Relaxed structures from a DFT study of Mo(CO)3 adsorbed on Si-terminated tetragonal MoSi2(112)

They can include metastable forms and reference structures, such as a clean host or a free molecule. Learned potentials proposed many of the starting structures, and made any amorphous part.

A slab (C3Mo25O3Si60), relaxed in rev-vdW-DF2 with the first 48 atoms held:
91
Lattice="12.8556 0 0 -3.222 9.6417 0 0 0 25" pbc="T T F"
Si 3.178 3.18 6
Si 9.606 3.18 6
Si -0.039 6.394 6
Si 6.389 6.394 6
Si 3.172 9.608 6
Si 9.6 9.608 6
Si 5.609 2.397 6.673
Si 12.036 2.397 6.673
Si 2.392 5.611 6.673
Si 8.82 5.611 6.673
Si -0.825 8.825 6.673
Si 5.603 8.825 6.673
Mo 1.581 1.583 7.321
Mo 8.009 1.583 7.321
Mo 4.793 4.797 7.321
Mo 11.22 4.797 7.321
Mo 1.576 8.011 7.321
Mo 8.004 8.011 7.321
Si 3.982 0.769 7.968
Si 10.41 0.769 7.968
Si 0.765 3.983 7.968
Si 7.193 3.983 7.968
Si 3.977 7.197 7.968
Si 10.404 7.197 7.968
Si 3.196 3.199 8.641
Si 9.624 3.199 8.641
Si -0.02 6.413 8.641
Si 6.407 6.413 8.641
Si 3.191 9.627 8.641
Si 9.619 9.627 8.641
Mo 5.597 2.385 9.289
Mo 12.024 2.385 9.289
Mo 2.38 5.599 9.289
Mo 8.808 5.599 9.289
Mo -0.836 8.813 9.289
Mo 5.591 8.813 9.289
Si 1.57 1.571 9.937
Si 7.997 1.571 9.937
Si 4.781 4.785 9.937
Si 11.209 4.785 9.937
Si 1.564 7.999 9.937
Si 7.992 7.999 9.937
Si 4 0.787 10.609
Si 10.428 0.787 10.609
Si 0.784 4.001 10.609
Si 7.212 4.001 10.609
Si 3.995 7.215 10.609
Si 10.423 7.215 10.609
Mo 3.183 3.186 11.259
Mo 9.616 3.204 11.289
Mo -0.026 6.402 11.263
Mo 6.4 6.404 11.254
Mo 3.189 9.618 11.283
Mo 9.609 9.618 11.294
Si 5.612 2.39 11.85
Si 12.025 2.399 11.845
Si 2.393 5.609 11.846
Si 8.809 5.62 11.846
Si -0.822 8.815 11.846
Si 5.609 8.818 11.843
Si 8.004 8.015 12.605
Si 1.597 1.593 12.692
Si 8.012 1.589 12.737
Si 4.766 4.778 12.71
Si 11.228 4.81 12.718
Si 1.569 8.003 12.746
Mo 4.022 0.81 13.175
Mo 10.45 0.783 13.178
Mo 0.804 4.032 13.169
Mo 7.215 4.012 13.152
Mo 4.015 7.209 13.154
Mo 10.422 7.243 13.18
Si 6.372 6.368 13.83
Si 6.393 0.002 13.879
Si 3.163 3.202 13.862
Si 9.636 3.165 13.896
Si -0.045 6.419 13.872
Si 9.623 9.624 13.97
Si -0.684 2.408 14.306
Si 5.566 2.572 14.339
Si 8.903 5.566 14.318
Si 2.413 5.715 14.337
Si -0.775 8.91 14.319
Si 5.564 8.898 14.317
Mo 7.971 7.969 15.29
C 9.531 7.55 16.477
C 7.728 9.581 16.457
C 6.829 6.948 16.576
O 10.832 0.845 17.167
O -2.449 7.341 17.205
O 6.18 6.36 17.333

A slab (C3Mo25O3Si60), relaxed in rev-vdW-DF2 with the first 48 atoms held:
91
Lattice="12.8556 0 0 -3.222 9.6417 0 0 0 25" pbc="T T F"
Si 3.178 3.18 6
Si 9.606 3.18 6
Si -0.039 6.394 6
Si 6.389 6.394 6
Si 3.172 9.608 6
Si 9.6 9.608 6
Si 5.609 2.397 6.673
Si 12.036 2.397 6.673
Si 2.392 5.611 6.673
Si 8.82 5.611 6.673
Si -0.825 8.825 6.673
Si 5.603 8.825 6.673
Mo 1.581 1.583 7.321
Mo 8.009 1.583 7.321
Mo 4.793 4.797 7.321
Mo 11.22 4.797 7.321
Mo 1.576 8.011 7.321
Mo 8.004 8.011 7.321
Si 3.982 0.769 7.968
Si 10.41 0.769 7.968
Si 0.765 3.983 7.968
Si 7.193 3.983 7.968
Si 3.977 7.197 7.968
Si 10.404 7.197 7.968
Si 3.196 3.199 8.641
Si 9.624 3.199 8.641
Si -0.02 6.413 8.641
Si 6.407 6.413 8.641
Si 3.191 9.627 8.641
Si 9.619 9.627 8.641
Mo 5.597 2.385 9.289
Mo 12.024 2.385 9.289
Mo 2.38 5.599 9.289
Mo 8.808 5.599 9.289
Mo -0.836 8.813 9.289
Mo 5.591 8.813 9.289
Si 1.57 1.571 9.937
Si 7.997 1.571 9.937
Si 4.781 4.785 9.937
Si 11.209 4.785 9.937
Si 1.564 7.999 9.937
Si 7.992 7.999 9.937
Si 4 0.787 10.609
Si 10.428 0.787 10.609
Si 0.784 4.001 10.609
Si 7.212 4.001 10.609
Si 3.995 7.215 10.609
Si 10.423 7.215 10.609
Mo 3.189 3.182 11.277
Mo 9.626 3.18 11.277
Mo -0.029 6.418 11.271
Mo 6.397 6.396 11.267
Mo 3.187 9.625 11.29
Mo 9.606 9.613 11.253
Si 8.817 5.602 11.845
Si -0.855 8.816 11.85
Si 5.595 2.409 11.9
Si 12.035 2.397 11.874
Si 2.4 5.618 11.863
Si 5.602 8.824 11.856
Si 1.574 1.594 12.564
Si 8.058 1.574 12.662
Si 4.827 4.808 12.736
Si 11.226 4.776 12.735
Si 1.566 8.031 12.705
Si 8.002 7.969 12.702
Mo 3.977 0.831 13.196
Mo 10.473 0.792 13.186
Mo 0.795 4.015 13.166
Mo 7.235 3.994 13.181
Mo 10.433 7.207 13.159
Mo 4.01 7.255 13.172
Si 9.656 3.146 13.881
Si 3.138 3.412 13.851
Si 6.421 6.332 13.886
Si -0.024 6.386 13.867
Si 3.168 9.549 13.893
Si 9.617 9.523 13.867
Si 8.987 5.528 14.314
Si 5.871 8.687 14.326
Si -0.592 2.281 14.407
Si 2.371 5.777 14.377
Si -0.738 8.743 14.364
Si 6.02 2.18 14.482
C 3.851 2.017 14.993
Mo 1.738 1.426 15.19
O 4.911 2.272 15.83
C 1.262 0.065 16.569
C 1.873 2.612 16.833
O -2.298 8.962 17.397
O 1.994 3.273 17.768
